Relaxed surfaces of Sc4TiN5 (I4/mmm)

Miller indices refer to the conventional cell with roughly a = 3.2 Å, c = 22.3 Å. A slab's termination, or an adsorbate's site, needn't be the most stable one. Unless it was free, the lattice is the bulk crystal's, which may come from another functional.

A (001) slab (5 N, 4 Sc and 1 Ti atoms), relaxed in r2SCAN with the first 2 atoms held:
10
Lattice="3.1427 0 0 0 3.1427 0 0 0 23.7363" pbc="T T F"
N 1.571 1.571 11.728
Sc 0 0 11.787
Sc 0 0 7.508
N 1.571 1.571 7.515
N 0 0 9.601
Ti 1.571 1.571 9.627
N 0 0 14.034
Sc 1.571 1.571 14.037
Sc 0 0 16.23
N 1.571 1.571 16.24

A (110) slab (25 N, 20 Sc and 5 Ti atoms), relaxed in r2SCAN:
50
Lattice="4.4445 0 0 -2.2222 11.0794 0 0 0 23.7889" pbc="T T F"
N 2.222 4.411 7.429
N 0 6.669 7.429
N 0 2.059 7.47
Sc 2.222 2.154 7.493
Sc 0 4.426 7.464
Sc 2.222 6.653 7.464
Sc 0 8.925 7.493
N 2.222 9.02 7.47
N 2.222 0 7.625
Ti 0 0 7.733
N 0 4.421 9.623
N 2.222 6.658 9.623
N 0 0 9.712
Ti 2.222 0 9.72
N 2.222 2.143 9.661
Sc 0 2.199 9.702
Sc 2.222 4.42 9.653
Sc 0 6.659 9.653
N 0 8.936 9.661
Sc 2.222 8.88 9.702
Ti 0 0 11.894
N 2.222 0 11.894
N 0 2.156 11.894
Sc 2.222 2.188 11.894
Sc 0 4.43 11.894
N 2.222 4.426 11.894
Sc 2.222 6.649 11.894
N 0 6.654 11.894
Sc 0 8.892 11.894
N 2.222 8.923 11.894
N 0 0 14.076
Ti 2.222 0 14.069
N 2.222 2.143 14.128
Sc 0 2.199 14.087
Sc 2.222 4.42 14.136
Sc 0 6.659 14.136
N 0 8.936 14.128
Sc 2.222 8.88 14.087
N 0 4.421 14.166
N 2.222 6.658 14.166
Ti 0 0 16.056
N 2.222 0 16.164
N 0 2.059 16.319
Sc 2.222 2.154 16.296
Sc 0 4.426 16.324
Sc 2.222 6.653 16.324
Sc 0 8.925 16.296
N 2.222 9.02 16.319
N 2.222 4.411 16.36
N 0 6.669 16.36

A (001) slab (5 N, 4 Sc and 1 Ti atoms), relaxed in r2SCAN:
10
Lattice="3.1427 0 0 0 3.1427 0 0 0 23.739" pbc="T T F"
Sc 0 0 7.511
N 1.571 1.571 7.487
N 0 0 9.734
Sc 1.571 1.571 9.702
Ti 0 0 11.87
N 1.571 1.571 11.87
N 0 0 14.005
Sc 1.571 1.571 14.037
Sc 0 0 16.228
N 1.571 1.571 16.253

A (112) slab (25 N, 20 Sc and 5 Ti atoms), relaxed in r2SCAN with the first 18 atoms held:
50
Lattice="4.4445 0 0 0 11.3 0 0 0 25.353" pbc="T T F"
Sc 0 3.459 10.924
N 2.222 3.451 10.923
N 0 5.664 11.367
Sc 2.222 5.656 11.365
Sc 0 7.863 11.808
N 2.222 7.92 11.819
N 0 9.989 12.234
Ti 2.222 9.989 12.234
N 2.222 0.758 12.649
Sc 0 0.815 12.661
N 0 3.014 13.102
Sc 2.222 3.022 13.103
Sc 0 5.219 13.544
N 2.222 5.227 13.545
Sc 2.222 7.426 13.986
N 0 7.483 13.998
Ti 0 9.552 14.413
N 2.222 9.552 14.413
Sc 0 9.005 7.498
N 2.222 9.092 7.473
N 0 10.906 8.078
Ti 2.222 10.886 8.201
N 2.222 1.648 8.324
Sc 0 1.718 8.368
N 0 3.886 8.747
Sc 2.222 3.882 8.79
Sc 0 6.001 9.237
N 2.222 6.028 9.206
Sc 2.222 8.206 9.529
N 0 8.291 9.509
Ti 0 10.448 10.149
N 2.222 10.419 10.125
N 0 1.239 10.487
Sc 2.222 1.289 10.544
Sc 2.222 0.406 14.815
N 0 0.349 14.857
Sc 0 2.565 15.272
N 2.222 2.558 15.31
N 0 4.813 15.91
Sc 2.222 4.822 15.917
Sc 0 7.069 16.12
N 2.222 7.143 16.164
Ti 2.222 9.169 16.347
N 0 9.143 16.456
N 2.222 11.11 16.99
Sc 0 11.207 16.976
Sc 2.222 2.057 17.424
N 0 2.053 17.464
Sc 0 4.057 17.935
N 2.222 4.086 17.937

A (112) slab (25 N, 20 Sc and 5 Ti atoms), relaxed in r2SCAN:
50
Lattice="4.4445 0 0 0 11.3 0 0 0 25.3536" pbc="T T F"
Sc 0 6.424 7.412
N 2.222 6.38 7.39
N 0 8.466 7.937
Sc 2.222 8.41 7.957
N 2.222 10.448 8.532
Ti 0 10.43 8.642
N 0 1.163 8.788
Sc 2.222 1.236 8.837
Sc 0 3.351 9.225
N 2.222 3.372 9.201
N 0 5.626 9.409
Sc 2.222 5.576 9.392
Sc 0 7.85 10.094
N 2.222 7.924 10.066
N 0 9.993 10.559
Ti 2.222 9.995 10.592
Sc 0 0.832 11.025
N 2.222 0.791 10.963
N 0 3.034 11.348
Sc 2.222 3.038 11.379
Sc 0 5.209 11.748
N 2.222 5.212 11.759
N 0 7.411 12.206
Sc 2.222 7.371 12.186
Ti 0 9.552 12.677
N 2.222 9.552 12.677
N 0 0.393 13.148
Sc 2.222 0.433 13.168
Sc 0 2.595 13.605
N 2.222 2.592 13.594
N 0 4.769 14.005
Sc 2.222 4.766 13.975
Sc 0 6.972 14.329
N 2.222 7.013 14.39
N 0 9.111 14.795
Ti 2.222 9.109 14.762
N 2.222 11.18 15.287
Sc 0 11.253 15.259
N 0 2.178 15.945
Sc 2.222 2.228 15.961
Sc 0 4.453 16.129
N 2.222 4.432 16.153
Sc 2.222 6.568 16.516
N 0 6.641 16.566
Ti 0 8.674 16.712
N 2.222 8.656 16.822
N 0 10.638 17.417
Sc 2.222 10.694 17.397
Sc 0 1.38 17.941
N 2.222 1.423 17.964

A (001) slab with O added as an adsorbate (20 N, 1 O, 16 Sc and 4 Ti atoms), relaxed in r2SCAN with the first 16 atoms held:
41
Lattice="6.2854 0 0 0 6.2854 0 0 0 23.7363" pbc="T T F"
N 1.571 1.571 6.247
N 4.714 1.571 6.247
N 1.571 4.714 6.247
N 4.714 4.714 6.247
Sc 0 0 6.256
Sc 3.143 0 6.256
Sc 0 3.143 6.256
Sc 3.143 3.143 6.256
Sc 1.571 1.571 8.449
Sc 4.714 1.571 8.449
Sc 1.571 4.714 8.449
Sc 4.714 4.714 8.449
N 0 0 8.452
N 3.143 0 8.452
N 0 3.143 8.452
N 3.143 3.143 8.452
Sc 0 0.007 10.687
Sc 3.143 0.002 10.728
Sc 0 3.136 10.687
Sc 3.143 3.141 10.728
N 1.572 4.714 10.744
N 4.714 4.714 10.744
N 1.561 1.571 10.767
N 4.724 1.571 10.767
N 3.143 0.054 12.881
N 3.143 3.088 12.881
N 0 3.15 12.905
Ti 1.488 4.714 12.901
Ti 4.797 4.714 12.901
N 0 6.278 12.905
Ti 1.506 1.571 12.951
Ti 4.78 1.571 12.951
N 1.693 4.714 14.773
N 4.592 4.714 14.773
Sc 3.143 0.006 14.957
N 1.573 1.571 14.951
N 4.713 1.571 14.951
Sc 3.143 3.137 14.957
Sc 0 3.276 15.304
Sc 0 6.152 15.304
O 0 4.714 16.64

A (001) slab (20 N, 16 Sc and 4 Ti atoms), relaxed in r2SCAN with the first 16 atoms held:
40
Lattice="6.2854 0 0 0 6.2854 0 0 0 23.7363" pbc="T T F"
N 1.571 1.571 6.247
N 4.714 1.571 6.247
N 1.571 4.714 6.247
N 4.714 4.714 6.247
Sc 0 0 6.256
Sc 3.143 0 6.256
Sc 0 3.143 6.256
Sc 3.143 3.143 6.256
Sc 1.571 1.571 8.449
Sc 4.714 1.571 8.449
Sc 1.571 4.714 8.449
Sc 4.714 4.714 8.449
N 0 0 8.452
N 3.143 0 8.452
N 0 3.143 8.452
N 3.143 3.143 8.452
Sc 0 0 10.7
Sc 3.143 0 10.7
Sc 0 3.143 10.7
Sc 3.143 3.143 10.7
N 1.572 1.571 10.758
N 4.714 1.571 10.758
N 1.571 4.714 10.757
N 4.714 4.714 10.757
N 0 0 12.885
N 3.143 0 12.885
Ti 1.572 1.571 12.858
Ti 4.713 1.571 12.858
N 0 3.143 12.885
N 3.143 3.143 12.885
Ti 1.571 4.714 12.858
Ti 4.714 4.714 12.858
Sc 0 0 14.978
Sc 3.143 0 14.978
N 1.572 1.571 14.972
N 4.714 1.571 14.972
Sc 0 3.143 14.978
Sc 3.143 3.143 14.978
N 1.571 4.714 14.972
N 4.714 4.714 14.972

A (110) slab (20 N, 16 Sc and 4 Ti atoms), relaxed in r2SCAN:
40
Lattice="4.4445 0 0 -2.2222 11.0794 0 0 0 21.5667" pbc="T T F"
N 2.222 4.417 7.436
N 0 6.663 7.436
N 0 2.069 7.473
Sc 2.222 2.153 7.495
Sc 0 4.426 7.464
Sc 2.222 6.653 7.464
Sc 0 8.927 7.495
N 2.222 9.011 7.473
N 2.222 0 7.606
Ti 0 0 7.726
N 0 4.424 9.635
N 2.222 6.656 9.635
N 0 0 9.687
Ti 2.222 0 9.724
Sc 0 2.208 9.691
N 2.222 2.157 9.658
Sc 2.222 4.425 9.651
Sc 0 6.655 9.651
N 0 8.923 9.658
Sc 2.222 8.871 9.691
Ti 0 0 11.843
N 2.222 0 11.88
N 0 2.157 11.909
Sc 2.222 2.208 11.875
Sc 0 4.425 11.916
N 2.222 4.424 11.932
N 0 6.656 11.932
Sc 2.222 6.655 11.916
Sc 0 8.871 11.875
N 2.222 8.923 11.909
Ti 2.222 0 13.841
N 0 0 13.961
N 2.222 2.069 14.093
Sc 0 2.153 14.072
N 0 4.417 14.131
Sc 2.222 4.426 14.102
Sc 0 6.653 14.102
N 2.222 6.663 14.131
Sc 2.222 8.927 14.072
N 0 9.011 14.093

A (110) slab with O added as an adsorbate (40 N, 1 O, 32 Sc and 8 Ti atoms), relaxed in r2SCAN with the first 40 atoms held:
81
Lattice="8.8889 0 0 -2.2222 11.0794 0 0 0 21.5667" pbc="T T F"
N 0 2.069 6.223
N 4.444 2.069 6.223
Sc 2.222 2.153 6.245
Sc 6.667 2.153 6.245
Sc 0 4.426 6.214
N 2.222 4.417 6.186
Sc 4.444 4.426 6.214
N 6.667 4.417 6.186
N 0 6.663 6.186
Sc 2.222 6.653 6.214
N 4.444 6.663 6.186
Sc 6.667 6.653 6.214
Sc 0 8.927 6.245
Sc 4.444 8.927 6.245
N 2.222 9.011 6.223
N 6.667 9.011 6.223
N 2.222 0 6.356
N 6.667 0 6.356
Ti 0 0 6.476
Ti 4.444 0 6.476
N 0 0 8.437
N 4.444 0 8.437
Sc 0 2.208 8.441
N 2.222 2.157 8.408
Sc 4.444 2.208 8.441
N 6.667 2.157 8.408
N 0 4.424 8.385
Sc 2.222 4.425 8.401
N 4.444 4.424 8.385
Sc 6.667 4.425 8.401
Sc 0 6.655 8.401
N 2.222 6.656 8.385
Sc 4.444 6.655 8.401
N 6.667 6.656 8.385
N 0 8.923 8.408
Sc 2.222 8.871 8.441
N 4.444 8.923 8.408
Sc 6.667 8.871 8.441
Ti 2.222 0 8.474
Ti 6.667 0 8.474
N 2.223 0 10.54
Ti 0.045 0 10.627
Ti 4.397 0 10.629
N 6.668 0 10.642
Sc 6.667 2.205 10.631
Sc 4.444 8.874 10.631
N 0.003 2.137 10.659
N 4.442 2.138 10.66
Sc 2.222 2.166 10.677
Sc 0.005 4.425 10.67
N 2.222 4.425 10.667
Sc 4.44 4.424 10.666
N 6.667 4.421 10.674
N 0 6.654 10.667
Sc 2.217 6.654 10.67
N 4.444 6.658 10.674
Sc 6.671 6.656 10.666
Sc 0 8.914 10.677
N 2.22 8.943 10.659
N 6.669 8.941 10.66
Ti 6.668 0 12.59
N 4.481 0.001 12.689
N 8.848 -0.001 12.688
N 6.667 2.068 12.836
N 2.223 2.169 12.83
Sc 6.669 4.43 12.85
Sc 4.442 6.649 12.85
N -0.001 8.91 12.83
N 4.446 9.011 12.836
Sc 0.003 2.161 12.852
Sc 4.442 2.162 12.851
N -0.008 4.41 12.861
Sc 2.219 4.406 12.856
N 4.452 4.418 12.862
Sc 0.003 6.674 12.856
N 2.23 6.669 12.861
N 6.659 6.661 12.862
Sc 2.219 8.918 12.852
Sc 6.67 8.917 12.85
Ti 2.225 0 13.169
O 2.222 0 14.813

A (110) slab (40 N, 32 Sc and 8 Ti atoms), relaxed in r2SCAN with the first 40 atoms held:
80
Lattice="8.8889 0 0 -2.2222 11.0794 0 0 0 21.5667" pbc="T T F"
N 0 2.069 6.223
N 4.444 2.069 6.223
Sc 2.222 2.153 6.245
Sc 6.667 2.153 6.245
Sc 0 4.426 6.214
N 2.222 4.417 6.186
Sc 4.444 4.426 6.214
N 6.667 4.417 6.186
N 0 6.663 6.186
Sc 2.222 6.653 6.214
N 4.444 6.663 6.186
Sc 6.667 6.653 6.214
Sc 0 8.927 6.245
Sc 4.444 8.927 6.245
N 2.222 9.011 6.223
N 6.667 9.011 6.223
N 2.222 0 6.356
N 6.667 0 6.356
Ti 0 0 6.476
Ti 4.444 0 6.476
N 0 0 8.437
N 4.444 0 8.437
Sc 0 2.208 8.441
N 2.222 2.157 8.408
Sc 4.444 2.208 8.441
N 6.667 2.157 8.408
N 0 4.424 8.385
Sc 2.222 4.425 8.401
N 4.444 4.424 8.385
Sc 6.667 4.425 8.401
Sc 0 6.655 8.401
N 2.222 6.656 8.385
Sc 4.444 6.655 8.401
N 6.667 6.656 8.385
N 0 8.923 8.408
Sc 2.222 8.871 8.441
N 4.444 8.923 8.408
Sc 6.667 8.871 8.441
Ti 2.222 0 8.474
Ti 6.667 0 8.474
Ti 0 0 10.591
N 2.222 0 10.627
Ti 4.444 0 10.591
N 6.667 0 10.626
Sc 2.222 2.209 10.623
Sc 6.667 2.209 10.623
Sc 0 8.87 10.623
Sc 4.444 8.87 10.623
N 0 2.158 10.658
N 4.445 2.158 10.658
Sc 0 4.424 10.663
N 2.222 4.424 10.681
Sc 4.444 4.424 10.663
N 6.667 4.424 10.681
N 0 6.656 10.681
Sc 2.222 6.655 10.663
N 4.444 6.656 10.681
Sc 6.667 6.655 10.663
N 2.222 8.921 10.658
N 6.667 8.921 10.658
Ti 2.224 0 12.589
Ti 6.669 0 12.589
N 4.441 0 12.705
N 8.887 0 12.705
N 2.222 2.067 12.843
N 6.667 2.066 12.843
Sc 0 2.154 12.819
Sc 4.444 2.155 12.819
Sc 2.222 8.925 12.82
Sc 6.667 8.925 12.819
N 0 9.012 12.843
N 4.444 9.013 12.843
N 0 4.416 12.881
Sc 2.222 4.428 12.85
N 4.444 4.416 12.881
Sc 6.667 4.428 12.851
Sc 0 6.652 12.85
N 2.222 6.663 12.881
Sc 4.444 6.651 12.851
N 6.667 6.664 12.881
